Relaxed surfaces of HfZnGa8Ni10 (I4/m)

Miller indices refer to the conventional cell with roughly a = 9.2 Å, c = 5.8 Å. A slab's termination, or an adsorbate's site, needn't be the most stable one. Unless it was free, the lattice is the bulk crystal's, which may come from another functional.

A (312) slab (32 Ga, 4 Hf, 40 Ni and 4 Zn atoms), relaxed in RPBE:
80
Lattice="7.2971 0 0 2.518 17.169 0 0 0 21.4389" pbc="T T F"
Ga 3.586 0.012 7.329
Ga 8.452 8.641 7.343
Ga 1.251 3.542 7.429
Ga 3.718 5.138 7.403
Ga 6.144 12.145 7.428
Ga 8.619 13.729 7.42
Ga 6.069 1.676 7.456
Hf 6.084 6.898 7.464
Ga 3.649 10.244 7.52
Zn 3.709 15.443 7.525
Ni 1.278 1.006 7.576
Ni 8.473 16.272 7.576
Ni 3.665 2.601 7.719
Ni 1.36 6.102 7.715
Ni 3.551 7.711 7.71
Ni 6.11 9.601 7.692
Ni 8.521 11.188 7.749
Ni 6.256 14.656 7.692
Ni 6.043 4.193 7.755
Ni 3.627 12.758 7.77
Hf 0.003 0.005 9.591
Ga 2.387 1.774 9.62
Ga 7.337 5.182 9.592
Ni 7.334 7.706 9.643
Ga 4.938 13.799 9.573
Ni 4.784 0.868 9.679
Ni 7.274 2.644 9.685
Ga 4.864 3.401 9.741
Ni 2.521 4.373 9.733
Ni 4.912 6.007 9.667
Ga 2.492 6.878 9.746
Zn 4.876 8.625 9.657
Ni 2.333 9.375 9.7
Ga 7.293 10.293 9.684
Ni 4.962 11.253 9.681
Ga 2.472 11.923 9.743
Ga 7.44 15.438 9.658
Ni 5.065 16.349 9.687
Ni 7.368 12.885 9.777
Ni 2.467 14.482 9.765
Ni 1.38 0.908 11.739
Ga 1.22 3.405 11.693
Ni 1.192 5.91 11.706
Ga 6.145 6.882 11.698
Ni 3.764 12.97 11.674
Ni 6.16 14.568 11.662
Ga 3.759 15.529 11.696
Zn 6.134 1.658 11.781
Ni 3.676 2.578 11.796
Ni 6.098 4.276 11.772
Ga 3.673 5.101 11.847
Ni 3.735 7.639 11.753
Ga 1.325 8.509 11.819
Ni 6.226 9.415 11.759
Hf 3.71 10.279 11.847
Ni 8.463 11.103 11.752
Ga 6.087 12.014 11.781
Ni 8.566 16.199 11.758
Ga 6.235 17.159 11.755
Ga 8.59 13.653 11.866
Ni 4.9 0.682 13.747
Ni 7.459 2.572 13.729
Ni 2.352 4.181 13.724
Ni 4.966 6.091 13.684
Ni 7.345 7.682 13.72
Ni 7.272 12.796 13.747
Ni 2.603 14.694 13.669
Ni 5.007 16.264 13.69
Ga 0.064 0.039 13.919
Ni 2.435 9.277 13.863
Ni 5.055 11.18 13.863
Zn 2.522 12.009 13.914
Hf 4.925 3.385 13.975
Ga 7.292 5.145 14.036
Ga 2.462 6.742 14.01
Ga 4.94 8.607 13.982
Ga 4.909 13.723 14.019
Ga 7.383 15.307 14.011
Ga 2.558 1.643 14.095
Ga 7.424 10.271 14.11

A (312) slab with C added as an adsorbate (1 C, 32 Ga, 4 Hf, 40 Ni and 4 Zn atoms), relaxed in RPBE with the first 40 atoms held:
81
Lattice="7.2971 0 0 2.518 17.169 0 0 0 21.4389" pbc="T T F"
Ga 3.586 0.012 6.079
Ga 8.452 8.641 6.093
Ga 6.069 1.676 6.206
Ga 1.251 3.542 6.179
Ga 3.718 5.138 6.153
Hf 6.084 6.898 6.214
Ga 6.144 12.145 6.178
Ga 8.619 13.729 6.17
Ni 1.278 1.006 6.326
Ga 3.649 10.244 6.27
Zn 3.709 15.443 6.275
Ni 8.473 16.272 6.326
Ni 6.11 9.601 6.442
Ni 6.256 14.656 6.442
Ni 3.665 2.601 6.469
Ni 6.043 4.193 6.505
Ni 1.36 6.102 6.465
Ni 3.551 7.711 6.46
Ni 8.521 11.188 6.499
Ni 3.627 12.758 6.52
Hf 0.003 0.005 8.341
Ga 7.337 5.182 8.342
Ga 4.938 13.799 8.323
Ni 4.784 0.868 8.429
Ga 2.387 1.774 8.37
Ni 7.274 2.644 8.435
Ni 4.912 6.007 8.417
Ni 7.334 7.706 8.393
Zn 4.876 8.625 8.407
Ni 2.333 9.375 8.45
Ga 7.293 10.293 8.434
Ni 4.962 11.253 8.431
Ga 7.44 15.438 8.408
Ni 5.065 16.349 8.437
Ga 4.864 3.401 8.491
Ni 2.521 4.373 8.483
Ga 2.492 6.878 8.496
Ga 2.472 11.923 8.493
Ni 7.368 12.885 8.527
Ni 2.467 14.482 8.515
Ga 1.242 3.421 10.427
Ni 3.766 12.964 10.422
Ni 6.158 14.554 10.401
Ga 3.755 15.522 10.422
Ni 1.369 0.909 10.527
Ni 3.677 2.576 10.524
Ni 6.109 4.266 10.519
Ni 1.21 5.92 10.454
Ga 6.152 6.87 10.456
Ni 3.737 7.628 10.498
Ni 6.234 9.4 10.502
Ni 8.465 11.09 10.504
Ga 6.087 11.995 10.533
Ni 8.571 16.188 10.547
Ga 6.228 17.155 10.491
Zn 6.145 1.634 10.59
Ga 3.707 5.097 10.578
Ga 1.332 8.507 10.574
Hf 3.714 10.269 10.592
Ga 8.586 13.637 10.613
Ni 4.953 6.077 12.44
Ni 2.657 14.629 12.402
Ni 5.004 16.183 12.428
Ni 2.413 4.248 12.469
Ni 7.36 7.681 12.475
Ni 7.292 12.711 12.499
Ni 4.768 0.45 12.608
Ni 7.684 2.683 12.554
Ni 2.457 9.283 12.623
Ni 5.058 11.123 12.621
Ga 4.948 8.577 12.728
Zn 2.539 11.972 12.674
Ga 2.611 1.614 12.826
Hf 4.964 3.339 12.754
Ga 7.305 5.17 12.776
Ga 2.479 6.761 12.784
Ga 4.93 13.645 12.778
Ga 7.367 15.168 12.785
Ga 2.659 17.084 12.768
Ga 7.43 10.225 12.874
C 6.233 1.564 13.003

A (312) slab with C added as an adsorbate (1 C, 32 Ga, 4 Hf, 40 Ni and 4 Zn atoms), relaxed in RPBE with the first 40 atoms held:
81
Lattice="7.2971 0 0 2.518 17.169 0 0 0 21.4389" pbc="T T F"
Ga 3.586 0.012 6.079
Ga 8.452 8.641 6.093
Ga 6.069 1.676 6.206
Ga 1.251 3.542 6.179
Ga 3.718 5.138 6.153
Hf 6.084 6.898 6.214
Ga 6.144 12.145 6.178
Ga 8.619 13.729 6.17
Ni 1.278 1.006 6.326
Ga 3.649 10.244 6.27
Zn 3.709 15.443 6.275
Ni 8.473 16.272 6.326
Ni 6.11 9.601 6.442
Ni 6.256 14.656 6.442
Ni 3.665 2.601 6.469
Ni 6.043 4.193 6.505
Ni 1.36 6.102 6.465
Ni 3.551 7.711 6.46
Ni 8.521 11.188 6.499
Ni 3.627 12.758 6.52
Hf 0.003 0.005 8.341
Ga 7.337 5.182 8.342
Ga 4.938 13.799 8.323
Ni 4.784 0.868 8.429
Ga 2.387 1.774 8.37
Ni 7.274 2.644 8.435
Ni 4.912 6.007 8.417
Ni 7.334 7.706 8.393
Zn 4.876 8.625 8.407
Ni 2.333 9.375 8.45
Ga 7.293 10.293 8.434
Ni 4.962 11.253 8.431
Ga 7.44 15.438 8.408
Ni 5.065 16.349 8.437
Ga 4.864 3.401 8.491
Ni 2.521 4.373 8.483
Ga 2.492 6.878 8.496
Ga 2.472 11.923 8.493
Ni 7.368 12.885 8.527
Ni 2.467 14.482 8.515
Ga 1.188 3.383 10.429
Ga 6.17 6.875 10.44
Ni 3.779 12.964 10.42
Ni 6.165 14.557 10.409
Ga 3.762 15.52 10.442
Ni 1.375 0.895 10.493
Zn 6.111 1.653 10.522
Ni 3.675 2.58 10.548
Ni 6.069 4.282 10.512
Ni 1.242 5.89 10.49
Ni 3.744 7.613 10.549
Ga 1.336 8.492 10.545
Ni 6.239 9.403 10.499
Ni 8.469 11.076 10.519
Ga 6.101 12.006 10.532
Ni 8.572 16.189 10.507
Ga 6.237 17.153 10.504
Hf 3.714 10.279 10.588
Ga 8.597 13.639 10.607
Ga 3.665 5.097 10.655
Ni 2.613 14.656 12.412
Ni 5.021 16.214 12.436
Ni 4.935 0.634 12.499
Ni 7.434 2.478 12.476
Ni 2.206 3.997 12.535
Ni 5.116 6.209 12.533
Ni 7.374 7.692 12.475
Ni 7.285 12.803 12.5
Ni 2.401 9.312 12.599
Ni 5.054 11.196 12.608
Ga 4.976 8.674 12.726
Zn 2.526 12.006 12.662
Ga 2.595 17.151 12.689
Ga 2.586 1.547 12.836
Hf 4.902 3.395 12.778
Ga 7.292 5.118 12.766
Ga 4.918 13.707 12.782
Ga 7.398 15.291 12.772
Ga 2.406 6.834 12.902
Ga 7.409 10.292 12.876
C 3.611 5.174 13.063
